Relaxed surfaces of CaIr6Si4 (P-6m2)

Miller indices refer to the conventional cell with roughly a = 7.1 Å, c = 3.8 Å. A slab's termination, or an adsorbate's site, needn't be the most stable one. Unless it was free, the lattice is the bulk crystal's, which may come from another functional.

A (11-22) slab with Ca2Si6 beyond the crystal's formula (Ca8Ir36Si30), relaxed in r2SCAN:
74
Lattice="7.9668 0 0 0 12.1328 0 0 0 26.6984" pbc="T T F"
Ca 7.486 11.806 7.498
Si 3.966 8.607 7.605
Si 0.097 8.087 7.709
Si 2.964 10.711 8.116
Ir 2.172 7.241 8.467
Ir 6.138 9.194 8.587
Si 1.901 4.892 8.664
Ca 4.869 6.049 9.115
Ir 0.966 9.777 9.136
Si 0.795 2.731 9.169
Ir 4.885 11.691 9.23
Si 4.793 1.92 9.277
Si 7.608 4.891 9.896
Ir 7.663 7.232 9.882
Ir 7.059 1.254 9.971
Ir 3.692 9.275 9.963
Ir 3.037 3.256 10.132
Si 7.07 10.935 10.151
Ca 1.876 0.125 10.662
Ir 5.778 3.656 10.745
Si 1.814 8.078 10.847
Si 5.815 8.405 10.873
Ir 1.834 5.673 10.963
Ir 4.553 1.232 11.535
Ir 0.571 3.228 11.513
Si 4.512 10.954 11.535
Si 4.007 4.882 11.817
Ir 3.977 7.261 11.898
Ir 7.937 9.311 11.875
Ir 6.681 11.738 12.447
Si 6.693 2.042 12.465
Si 2.702 2.401 12.498
Ca 6.718 6.05 12.534
Ir 2.711 9.733 12.542
Ir 1.474 7.289 13.232
Ir 5.472 9.327 13.189
Si 1.454 4.903 13.266
Si 0.889 10.97 13.433
Ir 0.869 1.223 13.467
Ir 4.838 3.261 13.51
Ir 7.599 3.666 14.157
Si 3.617 8.109 14.234
Si 7.609 8.467 14.2
Ca 3.592 12.117 14.165
Ir 3.629 5.672 14.251
Ir 6.333 1.194 14.8
Ir 2.373 3.244 14.823
Si 6.303 10.948 14.882
Si 5.798 4.888 15.164
Ir 5.757 7.298 15.163
Ir 1.773 9.294 15.185
Ir 0.51 11.739 15.736
Si 4.495 2.339 15.825
Si 0.529 2.012 15.851
Ca 0.467 6.192 16.036
Ir 4.533 9.722 15.953
Si 3.24 4.869 16.547
Ir 7.273 9.322 16.567
Ir 6.618 3.208 16.736
Ir 3.251 7.32 16.727
Ir 2.647 1.166 16.817
Si 2.702 10.957 16.802
Si 5.517 7.986 17.421
Ir 5.425 5.624 17.468
Si 1.548 8.798 17.529
Ir 1.377 3.711 17.563
Ca 5.441 12.115 17.583
Si 0.443 10.959 18.034
Ir 4.172 3.127 18.112
Ir 0.172 1.174 18.231
Si 7.346 4.644 18.582
Si 2.246 2.021 18.989
Si 6.344 2.541 19.093
Ca 2.824 5.74 19.2

A (11-22) slab with Ca2Si8 beyond the crystal's formula (Ca8Ir36Si32), relaxed in r2SCAN:
76
Lattice="7.9668 0 0 0 12.1328 0 0 0 28.072" pbc="T T F"
Si 0 4.576 7.562
Ca 2.661 5.827 8.149
Si 7.024 2.452 8.312
Si 3.174 2.025 8.366
Si 5.934 4.682 8.873
Ir 5.232 1.153 9.132
Ir 1.244 3.157 9.216
Si 4.969 10.942 9.353
Ir 4.02 3.705 9.822
Ir 0.006 5.634 9.846
Ca 7.944 12.091 9.824
Si 3.87 8.796 9.862
Si 7.876 8.011 9.957
Ir 2.773 1.197 10.545
Ir 6.79 3.229 10.629
Si 2.712 10.969 10.585
Ir 2.161 7.334 10.674
Si 2.194 4.906 10.838
Ir 6.112 9.329 10.816
Ca 4.937 6.213 11.387
Ir 0.884 9.733 11.442
Si 4.892 2.018 11.525
Si 0.928 2.342 11.569
Ir 4.898 11.745 11.646
Si 7.6 4.891 12.234
Ir 7.636 7.288 12.199
Ir 3.644 9.301 12.207
Si 7.074 10.954 12.508
Ir 7.039 1.207 12.563
Ir 3.044 3.26 12.554
Ir 5.788 3.67 13.204
Ir 1.796 5.686 13.152
Si 1.806 8.116 13.163
Si 5.789 8.472 13.183
Ca 1.821 12.123 13.219
Ir 4.543 1.231 13.907
Ir 0.584 3.264 13.888
Si 4.527 10.974 13.953
Si 3.975 4.908 14.119
Ir 3.96 7.297 14.165
Ir 7.918 9.33 14.184
Si 6.697 2.05 14.909
Si 2.713 2.405 14.889
Ca 6.681 6.057 14.853
Ir 2.715 9.736 14.868
Ir 6.706 11.753 14.92
Ir 1.463 7.273 15.509
Ir 5.458 9.327 15.518
Si 1.429 4.887 15.564
Si 0.902 10.957 15.838
Ir 0.867 1.222 15.873
Ir 4.858 3.234 15.865
Ir 3.604 5.678 16.426
Si 3.611 8.084 16.547
Si 7.574 8.409 16.503
Ir 7.618 3.667 16.63
Ca 3.565 0.146 16.685
Si 6.309 10.972 17.234
Ir 2.39 3.263 17.256
Ir 6.342 1.267 17.398
Ir 1.713 9.296 17.443
Si 5.791 4.902 17.487
Ir 5.73 7.263 17.527
Si 0.626 1.945 18.115
Si 4.632 2.729 18.21
Ca 0.558 6.024 18.248
Ir 0.53 11.701 18.226
Ir 4.483 9.772 18.25
Si 3.534 4.875 18.719
Ir 3.271 7.219 18.94
Ir 7.258 9.223 18.856
Si 2.569 10.749 19.199
Si 5.328 8.092 19.706
Si 1.478 8.519 19.76
Ca 5.842 11.894 19.923
Si 0.535 10.643 20.51

A (11-22) slab with Ca2Ir2Si6 beyond the crystal's formula (Ca8Ir38Si30), relaxed in r2SCAN:
76
Lattice="7.9668 0 0 0 12.1328 0 0 0 26.6984" pbc="T T F"
Ca 7.866 12.069 7.546
Si 0.054 8.051 7.687
Si 4.036 8.415 7.709
Ir 2.712 1.212 8.29
Si 2.706 11.064 8.344
Ir 2.156 7.219 8.427
Ir 6.094 9.164 8.565
Si 1.835 4.844 8.662
Si 0.922 2.476 9.122
Ca 4.844 5.917 9.139
Ir 0.897 9.747 9.132
Si 4.798 1.934 9.247
Ir 4.905 11.672 9.276
Si 7.638 4.847 9.855
Ir 7.642 7.219 9.87
Ir 3.61 9.31 9.884
Ir 7.01 1.271 10.014
Si 7.045 10.949 10.127
Ir 3.06 3.301 10.19
Ir 5.79 3.658 10.749
Si 1.783 8.086 10.824
Si 5.778 8.407 10.841
Ca 1.766 0.086 10.875
Ir 1.823 5.68 10.934
Ir 0.559 3.219 11.481
Si 4.506 10.957 11.537
Ir 4.56 1.246 11.552
Si 4.005 4.893 11.839
Ir 3.952 7.282 11.854
Ir 7.908 9.314 11.875
Si 6.705 2.043 12.487
Si 2.709 2.426 12.518
Ca 6.713 6.052 12.513
Ir 2.686 9.739 12.53
Ir 6.7 11.745 12.483
Si 1.456 4.893 13.217
Ir 1.465 7.3 13.202
Ir 5.437 9.34 13.165
Ir 0.878 1.234 13.496
Ir 4.874 3.274 13.533
Si 0.887 10.959 13.481
Ir 7.624 3.672 14.168
Ir 3.61 5.679 14.215
Si 3.605 8.11 14.211
Si 7.601 8.493 14.18
Ca 3.598 12.118 14.185
Ir 6.358 1.215 14.844
Ir 2.402 3.247 14.823
Si 6.305 10.96 14.859
Ir 5.75 7.313 15.147
Si 5.804 4.891 15.161
Ir 1.784 9.285 15.217
Ca 0.578 6.152 15.824
Ir 0.521 11.747 15.764
Si 0.56 2.02 15.874
Si 4.532 2.34 15.857
Ir 4.52 9.725 15.949
Ir 7.25 9.368 16.508
Si 3.266 4.883 16.571
Ir 3.3 7.338 16.684
Ir 2.668 1.153 16.828
Ir 6.7 3.244 16.815
Si 2.672 10.913 16.843
Ir 5.405 5.605 17.422
Si 5.513 8 17.451
Ir 1.446 3.681 17.567
Si 1.421 8.543 17.576
Ca 5.466 11.983 17.559
Si 0.508 10.911 18.037
Ir 4.216 3.098 18.133
Ir 0.187 1.152 18.271
Si 7.604 4.998 18.355
Ir 7.598 7.279 18.409
Si 2.289 1.984 19.012
Si 6.274 2.348 18.989
Ca 2.444 6.002 19.153

A (11-22) slab with CaSi2 beyond the crystal's formula (Ca7Ir36Si26), relaxed in r2SCAN:
69
Lattice="7.9668 0 0 0 12.1328 0 0 0 25.03" pbc="T T F"
Ca 7.802 12.129 7.533
Ir 0.054 5.54 7.745
Si 0.015 7.954 7.652
Si 4.096 8.483 7.66
Ir 2.743 1.175 8.278
Ir 6.885 3.291 8.334
Si 2.681 11.049 8.319
Ir 2.249 7.314 8.448
Si 2.107 4.968 8.615
Ir 6.132 9.193 8.555
Ca 4.984 5.945 9.039
Si 4.915 2 9.07
Si 0.914 2.354 9.128
Ir 0.892 9.732 9.08
Ir 4.915 11.695 9.263
Ir 3.626 9.328 9.843
Ir 7.671 7.254 9.917
Si 7.661 4.858 9.969
Ir 3.059 3.314 10.059
Si 7.052 10.923 10.134
Ir 7.024 1.186 10.162
Ir 5.785 3.652 10.824
Si 1.818 8.12 10.834
Si 5.795 8.441 10.835
Ca 1.773 0.045 10.887
Ir 1.83 5.68 10.952
Ir 4.528 1.247 11.47
Ir 0.593 3.215 11.54
Si 4.53 10.965 11.527
Si 4.001 4.884 11.775
Ir 3.962 7.304 11.813
Ir 7.926 9.309 11.846
Si 6.695 2.01 12.515
Si 2.711 2.424 12.515
Ca 6.695 6.068 12.515
Ir 2.711 9.758 12.515
Ir 6.695 11.729 12.515
Ir 1.461 7.304 13.217
Ir 5.464 9.309 13.184
Si 1.422 4.884 13.255
Ir 4.83 3.215 13.49
Si 0.893 10.965 13.503
Ir 0.895 1.247 13.56
Ca 3.65 0.045 14.143
Ir 3.593 5.68 14.078
Ir 7.605 3.652 14.206
Si 3.605 8.12 14.196
Si 7.595 8.441 14.195
Ir 6.366 1.186 14.868
Si 6.338 10.923 14.896
Ir 2.363 3.314 14.971
Si 5.729 4.858 15.061
Ir 5.719 7.254 15.113
Ir 1.797 9.328 15.187
Ir 0.508 11.695 15.767
Si 4.509 2.354 15.902
Si 0.508 2 15.96
Ca 0.439 5.945 15.991
Ir 4.531 9.732 15.95
Si 3.316 4.968 16.415
Ir 7.258 9.193 16.475
Ir 3.173 7.314 16.582
Ir 6.505 3.291 16.696
Si 2.742 11.049 16.711
Ir 2.68 1.175 16.752
Ir 5.369 5.54 17.285
Si 5.408 7.954 17.378
Si 1.327 8.483 17.37
Ca 5.587 12.129 17.497

A (11-22) slab with Ca2Ir2Si8 beyond the crystal's formula (Ca7Ir32Si28), relaxed in r2SCAN:
67
Lattice="7.9668 0 0 0 12.1328 0 0 0 26.4037" pbc="T T F"
Si 0.02 4.622 7.659
Ca 2.896 5.977 8.183
Si 6.921 2.565 8.305
Si 3.148 2.008 8.374
Si 5.803 4.925 8.894
Ir 5.817 7.256 8.971
Ir 5.204 1.163 9.13
Ir 1.235 3.157 9.247
Si 4.898 10.91 9.35
Ir 3.991 3.681 9.825
Si 4.021 8.513 9.816
Ca 7.922 12.107 9.773
Ir 0.063 5.621 9.901
Si 7.883 8.023 9.937
Si 2.734 10.913 10.546
Ir 2.741 1.161 10.552
Ir 6.733 3.262 10.594
Ir 2.141 7.339 10.722
Si 2.197 4.915 10.842
Ir 6.131 9.374 10.88
Ir 0.892 9.731 11.436
Si 4.876 2.025 11.51
Si 0.902 2.35 11.541
Ca 4.902 6.125 11.512
Ir 4.879 11.747 11.613
Si 7.611 4.888 12.244
Ir 7.639 7.299 12.22
Ir 3.636 9.296 12.18
Ir 7.034 1.218 12.508
Si 7.076 10.96 12.484
Ir 3.04 3.251 12.561
Ir 5.791 3.674 13.202
Ir 1.808 5.682 13.202
Si 1.808 8.115 13.202
Si 5.791 8.497 13.202
Ca 1.808 12.085 13.202
Ir 0.575 3.251 13.843
Ir 4.548 1.218 13.895
Si 4.506 10.96 13.919
Si 3.971 4.888 14.159
Ir 3.943 7.299 14.184
Ir 7.946 9.296 14.224
Ir 6.703 11.747 14.79
Si 6.706 2.025 14.894
Si 2.713 2.35 14.862
Ca 6.68 6.125 14.892
Ir 2.724 9.731 14.968
Ir 5.451 9.374 15.523
Si 1.418 4.915 15.562
Ir 1.474 7.339 15.682
Ir 4.849 3.262 15.809
Ir 0.874 1.161 15.852
Si 0.882 10.913 15.858
Ir 3.552 5.621 16.502
Si 3.7 8.023 16.467
Ir 7.591 3.681 16.579
Si 7.561 8.513 16.588
Ca 3.66 12.107 16.631
Si 6.684 10.91 17.054
Ir 2.38 3.157 17.156
Ir 6.378 1.163 17.273
Ir 5.765 7.256 17.432
Si 5.779 4.925 17.51
Si 0.468 2.008 18.029
Si 4.661 2.565 18.098
Ca 0.719 5.977 18.22
Si 3.595 4.622 18.744

A (11-22) slab with Ca2 beyond the crystal's formula (Ca8Ir36Si24), relaxed in r2SCAN:
68
Lattice="7.9668 0 0 0 12.1328 0 0 0 26.6984" pbc="T T F"
Ca 7.835 11.985 7.574
Ir 2.743 1.109 8.327
Si 2.706 10.929 8.343
Ir 6.202 9.348 8.854
Si 4.779 1.952 9.234
Si 0.984 2.243 9.227
Ca 4.702 6.22 9.156
Ir 0.892 9.729 9.211
Ir 4.878 11.664 9.233
Ir 7.607 7.321 9.879
Ir 3.64 9.343 9.898
Ir 6.992 1.221 10.03
Si 7.544 5.03 9.985
Si 7.108 10.98 10.229
Ir 2.996 3.23 10.287
Ir 5.744 3.7 10.665
Si 1.797 8.061 10.788
Ir 1.772 5.637 10.918
Si 5.781 8.418 10.927
Ca 1.792 12.098 10.919
Ir 0.478 3.231 11.403
Ir 4.565 1.216 11.539
Si 4.514 10.939 11.546
Si 3.998 4.886 11.796
Ir 3.915 7.267 11.811
Ir 0.025 9.32 11.971
Si 6.68 2.032 12.459
Si 2.69 2.4 12.493
Ir 6.688 11.729 12.534
Ca 6.665 6.087 12.556
Ir 2.712 9.721 12.565
Si 1.429 4.879 13.152
Ir 1.483 7.292 13.22
Ir 5.447 9.288 13.162
Ir 0.86 1.226 13.479
Ir 4.863 3.222 13.537
Si 0.915 10.945 13.546
Ca 3.645 0.021 14.143
Ir 7.598 3.655 14.134
Ir 3.622 5.662 14.164
Si 3.63 8.098 14.24
Si 7.62 8.466 14.206
Ir 2.319 3.253 14.727
Ir 6.395 1.201 14.888
Si 6.312 10.952 14.903
Si 5.796 4.873 15.152
Ir 5.745 7.282 15.159
Ir 1.865 9.297 15.296
Si 4.529 2.351 15.771
Ca 0.552 6.032 15.779
Ir 0.572 11.703 15.78
Si 0.546 1.994 15.911
Ir 4.567 9.766 16.033
Ir 7.314 9.296 16.411
Si 3.202 4.914 16.469
Ir 3.318 7.287 16.668
Si 2.766 11.096 16.713
Ir 2.703 1.254 16.82
Ir 6.671 3.276 16.801
Ca 5.608 0.154 17.543
Ir 1.451 3.663 17.488
Ir 5.432 5.598 17.466
Si 5.531 8.018 17.465
Si 1.359 8.309 17.472
Ir 4.108 3.281 17.845
Si 7.604 4.863 18.355
Ir 7.567 7.176 18.371
Ca 2.475 5.919 19.125
